Relaxed surfaces of TeBiSn2 (R-3m)

Miller indices refer to the conventional cell with roughly a = 4.5 Å, c = 21.9 Å. A slab's termination, or an adsorbate's site, needn't be the most stable one. Unless it was free, the lattice is the bulk crystal's, which may come from another functional.

A (20-25) slab (20 Bi, 40 Sn and 20 Te atoms), relaxed in r2SCAN+rVV10 with the first 22 atoms held:
80
Lattice="8.8185 0 0 -2.2046 16.017 0 0 0 31.9807" pbc="T T F"
Bi 2.205 5.901 13.786
Bi 6.614 5.901 13.786
Sn 0 8.059 14.238
Sn 4.409 8.059 14.238
Te 2.205 10.284 14.662
Te 6.614 10.284 14.662
Sn 0 12.51 15.085
Sn 4.409 12.51 15.085
Bi 2.205 14.668 15.538
Bi 6.614 14.668 15.538
Sn 2.205 0.809 15.99
Sn 6.614 0.809 15.99
Te 0 3.034 16.414
Te 4.409 3.034 16.414
Sn 2.205 5.26 16.837
Sn 6.614 5.26 16.837
Bi 0 7.418 17.29
Bi 4.409 7.418 17.29
Sn 2.205 9.576 17.742
Sn 6.614 9.576 17.742
Te 0 11.802 18.166
Te 4.409 11.802 18.166
Sn 0.006 5.283 7.272
Te 2.127 7.285 7.662
Te 6.698 7.291 7.661
Bi 2.195 11.761 8.07
Bi 6.634 11.784 8.089
Sn 0.003 9.319 8.186
Sn 4.423 9.597 8.244
Sn 4.387 13.662 9.074
Sn 0.032 13.758 9.126
Te 4.418 0.034 9.287
Te 0.016 0.051 9.284
Bi 4.411 4.426 9.805
Sn 2.23 2.076 9.936
Sn 6.601 2.11 9.945
Bi 0.016 4.374 10.159
Sn 2.245 6.505 10.602
Sn 6.585 6.484 10.589
Te 0.003 8.795 11.073
Te 4.418 8.809 11.063
Sn 2.189 11.077 11.067
Sn 6.64 11.069 11.068
Bi 4.428 13.145 12.011
Bi -0.004 13.166 12.04
Sn 6.613 15.335 12.259
Sn 2.218 15.268 12.459
Te 2.243 1.595 12.846
Te 6.585 1.586 12.84
Sn 4.409 3.883 12.817
Sn 0.004 3.728 13.404
Sn 6.608 13.968 18.491
Sn 2.21 13.914 18.772
Bi 2.199 0.111 19.023
Bi 6.618 0.096 19.024
Sn 4.392 2.218 19.881
Te 6.625 4.446 20.003
Te 2.192 4.457 20.007
Sn 0.014 2.156 20.057
Sn -0.047 6.756 20.511
Sn 4.445 6.754 20.496
Bi 2.199 8.878 20.78
Bi 6.607 8.953 20.865
Sn 0.077 11.066 21.678
Sn 4.325 11.061 21.681
Te 6.602 13.201 21.734
Te 2.208 13.281 21.778
Sn -0.009 15.635 21.979
Sn 4.406 15.663 21.992
Bi 4.401 1.544 22.907
Sn 6.598 3.886 22.873
Sn 2.21 3.99 22.905
Bi -0.008 1.518 23.029
Te 0.022 5.967 23.486
Te 4.379 5.97 23.487
Sn 2.193 8.227 23.671
Sn 6.611 8.826 23.88
Sn 6.608 12.341 24.55
Bi 0.159 10.458 24.668
Bi 4.241 10.459 24.666

A (31-42) slab (10 Bi, 20 Sn and 10 Te atoms), relaxed in r2SCAN+rVV10 with the first 16 atoms held:
40
Lattice="7.7776 0 0 2.7783 15.0912 0 0 0 24.4785" pbc="T T F"
Sn 1.354 2.381 10.393
Sn 2.674 9.904 10.4
Bi 3.889 0.644 10.923
Te 5.278 8.19 10.923
Sn 7.882 6.476 11.447
Sn 9.202 13.998 11.454
Bi 2.639 4.739 11.977
Te 4.028 12.285 11.977
Sn 5.174 3.002 12.508
Sn 6.632 10.571 12.501
Te 7.778 1.288 13.032
Bi 9.167 8.834 13.032
Sn 3.924 7.097 13.562
Sn 5.382 14.666 13.555
Te 6.528 5.383 14.086
Bi 7.917 12.929 14.086
Sn 9.285 12.737 7.349
Sn 7.932 5.078 7.433
Bi 2.356 3.045 7.631
Te 3.776 10.986 7.843
Sn 5.177 1.698 8.421
Sn 6.473 9.145 8.42
Bi 9.063 7.512 8.831
Te 10.508 14.982 8.809
Sn 3.535 5.374 9.145
Sn 5.204 13.216 9.467
Bi 7.833 11.516 9.704
Te 6.463 4.006 9.76
Sn 1.548 4.014 14.91
Bi 3.879 1.981 15.123
Te 5.206 9.497 15.062
Sn 2.574 11.227 15.076
Sn 6.687 0.41 15.587
Sn 8.04 8.076 15.688
Te 4.028 13.621 16.19
Bi 2.754 6.372 16.28
Sn 6.569 11.734 16.391
Sn 5.32 4.248 16.494
Te 7.825 2.767 17.053
Bi 8.927 10.25 17.507

A (11-29) slab (7 Bi, 14 Sn and 7 Te atoms), relaxed in r2SCAN+rVV10 with the first 10 atoms held:
28
Lattice="7.637 0 0 -1.2728 9.887 0 0 0 25.4969" pbc="T T F"
Sn 1.273 2.431 10.942
Te 1.273 9.451 11.327
Sn 2.546 6.583 11.712
Bi 3.819 3.77 12.146
Sn 5.091 0.957 12.58
Te 5.091 7.976 12.966
Sn 6.364 5.108 13.351
Bi 0 2.295 13.785
Sn 0 9.369 14.219
Te 1.273 6.501 14.604
Bi 0.125 8.377 7.062
Sn 1.294 5.718 7.8
Te 2.68 2.418 8.178
Sn 2.39 9.567 8.603
Bi 3.879 6.768 8.907
Sn 4.955 3.819 9.412
Sn 6.53 8.141 9.718
Te 6.444 1.042 9.783
Bi 0.025 5.288 10.498
Sn 2.481 3.558 15.116
Bi 3.815 0.775 15.467
Sn 3.953 7.862 15.656
Te 5.217 5.064 16.317
Sn 6.493 2.19 16.552
Bi 6.405 9.198 17.122
Sn 0.001 6.385 17.276
Te 1.281 3.372 17.868
Sn 2.491 0.716 18.154

A (12-38) slab (9 Bi, 18 Sn and 9 Te atoms), relaxed in r2SCAN+rVV10 with the first 12 atoms held:
36
Lattice="8.9405 0 0 4.5914 10.8247 0 0 0 27.2114" pbc="T T F"
Bi 4.713 3.689 12.327
Te 9.183 3.689 12.327
Sn 4.743 9.09 12.31
Sn 9.274 9.114 12.344
Sn 2.508 1.906 13.623
Sn 6.918 1.881 13.589
Te 7.008 7.306 13.606
Bi 11.479 7.306 13.606
Te 0.242 0.097 14.884
Bi 4.713 0.097 14.884
Sn 4.743 5.498 14.867
Sn 9.274 5.522 14.901
Sn 4.747 5.338 7.481
Bi 7.271 3.896 8.319
Te 2.638 3.61 8.602
Sn 11.398 8.937 8.574
Bi 4.941 7.493 9.579
Sn 5.092 2.337 9.685
Te 9.33 7.301 9.853
Sn 9.163 1.939 9.99
Sn 2.736 5.737 10.851
Bi 11.488 10.819 10.925
Sn 6.932 5.387 10.989
Te 2.428 0.033 11.211
Te 6.998 3.754 16
Sn 7.085 9.224 16.222
Bi 2.528 3.793 16.286
Sn 11.281 8.874 16.36
Sn 9.203 1.847 17.222
Te 4.687 7.31 17.359
Sn 4.334 1.45 17.526
Bi 9.076 7.119 17.632
Te 6.787 0.177 18.609
Sn 2.619 5.674 18.637
Bi 6.746 10.715 18.893
Sn 9.27 9.274 19.731

A (1 2 -3 14) slab (10 Bi, 20 Sn and 10 Te atoms), relaxed in r2SCAN+rVV10 with the first 16 atoms held:
40
Lattice="9.9686 0 0 0 11.6657 0 0 0 24.5929" pbc="T T F"
Sn 1.111 0.833 10.422
Sn 6.15 6.666 10.472
Bi 8.127 0 10.979
Te 3.143 5.833 10.979
Sn 0.136 5 11.486
Sn 5.174 10.832 11.536
Bi 7.152 4.166 12.043
Te 2.168 9.999 12.043
Sn 4.199 3.333 12.6
Sn 9.13 9.166 12.55
Te 1.193 2.5 13.107
Bi 6.177 8.333 13.107
Sn 8.154 1.667 13.614
Sn 3.224 7.499 13.664
Bi 5.202 0.833 14.171
Te 0.217 6.666 14.171
Sn 4.118 0.026 7.42
Sn 9.006 5.781 7.392
Bi 1.152 11.182 7.726
Te 6.216 5.13 7.871
Sn 3.099 4.283 8.483
Sn 8.152 10.075 8.455
Te 5.068 9.295 8.839
Bi 0.171 3.395 8.876
Sn 7.135 2.67 9.432
Sn 2.043 8.774 9.375
Te 4.079 1.805 9.791
Bi 9.125 7.551 9.821
Sn 7.258 5.729 14.91
Bi 4.161 5.018 15.202
Te 9.314 10.807 15.19
Sn 2.402 11.442 15.156
Sn 1.328 3.717 15.738
Sn 6.246 9.802 15.7
Te 8.388 3.309 16.211
Bi 3.365 8.881 16.379
Sn 0.18 8.354 16.545
Sn 4.988 2.488 16.627
Te 7.439 7.504 17.237
Bi 2.28 1.539 17.513

A (1 2 -3 11) slab (18 Bi, 36 Sn and 18 Te atoms), relaxed in r2SCAN+rVV10 with the first 26 atoms held:
72
Lattice="11.7582 0 0 -3.1225 17.97 0 0 0 25.0009" pbc="T T F"
Te 2.48 0.972 10.744
Te 6.798 9.957 10.744
Sn 8.382 4.778 11.058
Sn 0.942 13.763 11.058
Bi 2.572 8.621 11.329
Bi 6.89 17.606 11.329
Sn 4.203 3.48 11.601
Sn 8.52 12.465 11.601
Te 10.105 7.286 11.915
Te 2.664 16.271 11.915
Sn -0.069 2.107 12.229
Sn 4.249 11.092 12.229
Bi 5.879 5.95 12.5
Bi -1.561 14.935 12.5
Sn 7.509 0.809 12.772
Sn 0.069 9.794 12.772
Te 1.653 4.615 13.086
Te 5.971 13.6 13.086
Sn 7.556 8.421 13.4
Sn 0.115 17.406 13.4
Bi 9.186 3.279 13.672
Bi 1.746 12.264 13.672
Sn 3.376 7.123 13.943
Sn 7.694 16.108 13.943
Te 4.96 1.944 14.257
Te 9.278 10.929 14.257
Te 11.637 0.044 7.396
Sn 5.914 3.976 7.647
Bi 0.058 7.499 7.616
Sn -1.523 12.937 7.691
Bi 4.322 16.476 7.656
Sn 1.546 2.323 8.296
Sn 5.962 11.398 8.334
Te 7.566 6.228 8.511
Te 0.094 15.252 8.45
Sn 9.096 0.752 8.732
Sn 1.591 9.818 8.763
Bi 3.403 4.96 9.019
Bi 7.666 13.824 9.007
Sn 9.637 8.61 9.332
Sn 2.128 17.623 9.374
Te 3.667 12.665 9.621
Te 11.061 3.626 9.665
Sn -2.337 16.444 9.712
Sn 5.151 7.303 9.956
Bi 6.641 2.348 10.067
Bi -0.727 11.275 10.079
Sn 0.798 6.231 10.156
Sn 5.121 15.229 10.198
Sn -0.803 5.657 14.803
Sn 3.52 14.655 14.845
Bi 0.8 0.567 14.934
Bi 5.045 9.61 14.922
Sn -0.833 13.583 15.045
Sn 6.655 4.442 15.289
Te 5.016 17.259 15.336
Te 0.651 8.221 15.38
Sn 2.19 3.263 15.627
Sn 6.439 12.275 15.669
Bi 8.41 7.062 15.994
Bi 0.915 15.926 15.982
Sn 2.727 11.068 16.238
Sn 10.103 2.164 16.269
Te 8.51 14.658 16.49
Te 4.224 5.634 16.551
Sn 5.894 0.593 16.705
Sn -1.644 9.487 16.667
Bi -0.004 4.41 17.345
Sn 5.841 7.949 17.31
Bi 4.26 13.387 17.385
Sn -1.597 16.91 17.354
Te 7.561 2.871 17.605

A (20-25) slab (7 Bi, 14 Sn and 7 Te atoms), relaxed in r2SCAN+rVV10 with the first 10 atoms held:
28
Lattice="4.4092 0 0 -2.2046 16.017 0 0 0 26.301" pbc="T T F"
Sn 0 3.743 11.158
Bi 2.205 5.901 11.61
Sn 0 8.059 12.063
Te 2.205 10.284 12.486
Sn 0 12.51 12.91
Bi 2.205 14.668 13.362
Sn 2.205 0.809 13.815
Te 0 3.034 14.238
Sn 2.205 5.26 14.662
Bi 0 7.418 15.114
Te -0.005 0.164 7.353
Sn 2.2 2.106 7.899
Bi -0.002 4.493 8.075
Sn 2.202 6.493 8.727
Te -0.001 8.783 8.931
Sn 2.202 10.85 9.634
Bi -0.003 13.094 9.859
Sn 2.201 15.246 10.143
Te 2.2 1.513 10.773
Sn 2.204 9.479 16.08
Te 0 11.756 16.131
Sn 2.199 14.116 16.294
Bi 2.202 0.197 16.902
Sn -0.001 2.388 17.125
Te 2.2 4.557 17.727
Sn -0.001 6.731 18.024
Sn 0.002 11.015 18.984
Bi 2.207 8.931 19.074

A (20-25) slab (10 Bi, 20 Sn and 10 Te atoms), relaxed in r2SCAN+rVV10 with the first 10 atoms held:
40
Lattice="4.4092 0 0 -2.2046 16.017 0 0 0 31.5572" pbc="T T F"
Sn 2.205 0.809 13.815
Te 0 3.034 14.238
Sn 2.205 5.26 14.662
Bi 0 7.418 15.114
Sn 2.205 9.576 15.567
Te 0 11.802 15.99
Sn 2.205 14.027 16.414
Bi 2.205 0.168 16.866
Sn 0 2.326 17.319
Te 2.205 4.552 17.742
Te 0.003 0.139 7.306
Bi 0.001 4.604 7.687
Sn 2.208 2.079 7.759
Sn 2.209 6.444 8.685
Te -0.005 8.873 8.892
Bi -0.001 13.244 9.438
Sn 2.206 10.915 9.531
Sn 2.209 15.307 10.147
Sn -0.003 3.878 10.632
Te 2.198 1.649 10.663
Bi 2.198 5.982 11.626
Sn -0.003 8.141 11.876
Te 2.198 10.418 12.438
Sn -0.002 12.68 12.426
Bi 2.203 14.659 13.385
Sn 0.003 6.75 18.09
Bi 2.21 8.876 18.63
Sn 0.003 11.01 19.486
Te 2.212 13.279 19.597
Sn -0.003 15.557 20.12
Bi 0.001 1.738 20.41
Sn 2.203 3.802 21.32
Te 0.001 6.045 21.343
Sn 2.203 8.404 21.595
Sn 2.21 12.661 22.449
Bi -0.001 10.395 22.545
Te -0.001 14.854 23.102
Sn 0.004 1.082 23.324
Sn 0.001 5.374 24.218
Bi 2.205 3.292 24.338

A (11-23) slab (7 Bi, 14 Sn and 7 Te atoms), relaxed in r2SCAN+rVV10 with the first 12 atoms held:
28
Lattice="7.7776 0 0 1.2498 7.534 0 0 0 28.7031" pbc="T T F"
Sn 7.882 5.144 11.453
Bi 1.389 2.35 11.971
Sn 3.924 7.09 12.488
Te 5.278 4.285 13.026
Sn 6.632 1.48 13.565
Bi 1.389 6.221 14.082
Sn 2.674 3.427 14.6
Te 4.028 0.622 15.138
Sn 6.632 5.351 15.677
Bi 7.917 2.557 16.194
Sn 2.674 7.298 16.711
Te 4.028 4.493 17.25
Bi 2.442 2.061 7.364
Sn 1.207 4.812 7.383
Sn 5.29 6.796 8.326
Te 6.513 4.032 8.802
Sn 0.307 1.347 9.335
Bi 2.697 5.997 9.735
Sn 3.667 2.999 9.924
Te 5.168 0.353 10.791
Sn 5.59 1.916 18.175
Bi 7.916 6.537 18.319
Sn 1.25 3.661 19.148
Te 2.761 0.928 19.331
Sn 5.191 5.507 19.758
Bi 6.604 2.975 20.786
Sn 1.61 7.524 20.754
Te 2.809 4.901 21.357

A (11-23) slab (10 Bi, 20 Sn and 10 Te atoms), relaxed in r2SCAN+rVV10 with the first 11 atoms held:
40
Lattice="7.7776 0 0 1.2498 7.534 0 0 0 35.038" pbc="T T F"
Te 4.028 0.622 15.138
Sn 6.632 5.351 15.677
Bi 7.917 2.557 16.194
Sn 2.674 7.298 16.711
Te 4.028 4.493 17.25
Sn 5.382 1.688 17.788
Bi 7.917 6.428 18.306
Sn 1.424 3.634 18.823
Te 2.778 0.829 19.361
Sn 5.382 5.558 19.9
Bi 6.667 2.765 20.417
Bi 2.4 2.05 7.351
Sn 1.223 4.823 7.447
Sn 5.234 6.801 8.367
Te 6.508 4.059 8.842
Sn 0.296 1.31 9.358
Bi 2.689 5.98 9.832
Sn 3.631 2.974 9.903
Te 5.162 0.364 10.818
Sn 7.779 5.105 11.474
Bi 1.396 2.335 11.956
Sn 3.965 7.051 12.541
Te 5.284 4.291 13.074
Sn 6.658 1.499 13.623
Bi 1.379 6.225 14.098
Sn 2.701 3.47 14.661
Sn 1.379 7.498 20.877
Te 2.794 4.712 21.405
Sn 4.062 1.952 21.968
Bi 6.64 6.683 22.528
Sn 7.983 3.943 23.065
Te 1.539 1.111 23.567
Sn 4.321 6.034 24.484
Bi 5.412 3.118 24.584
Sn 6.463 0.245 25.44
Te 1.492 5.073 25.657
Sn 2.694 2.091 26.079
Sn 6.861 4.091 27.05
Bi 5.327 7.073 27.107
Te 0.289 1.468 27.633
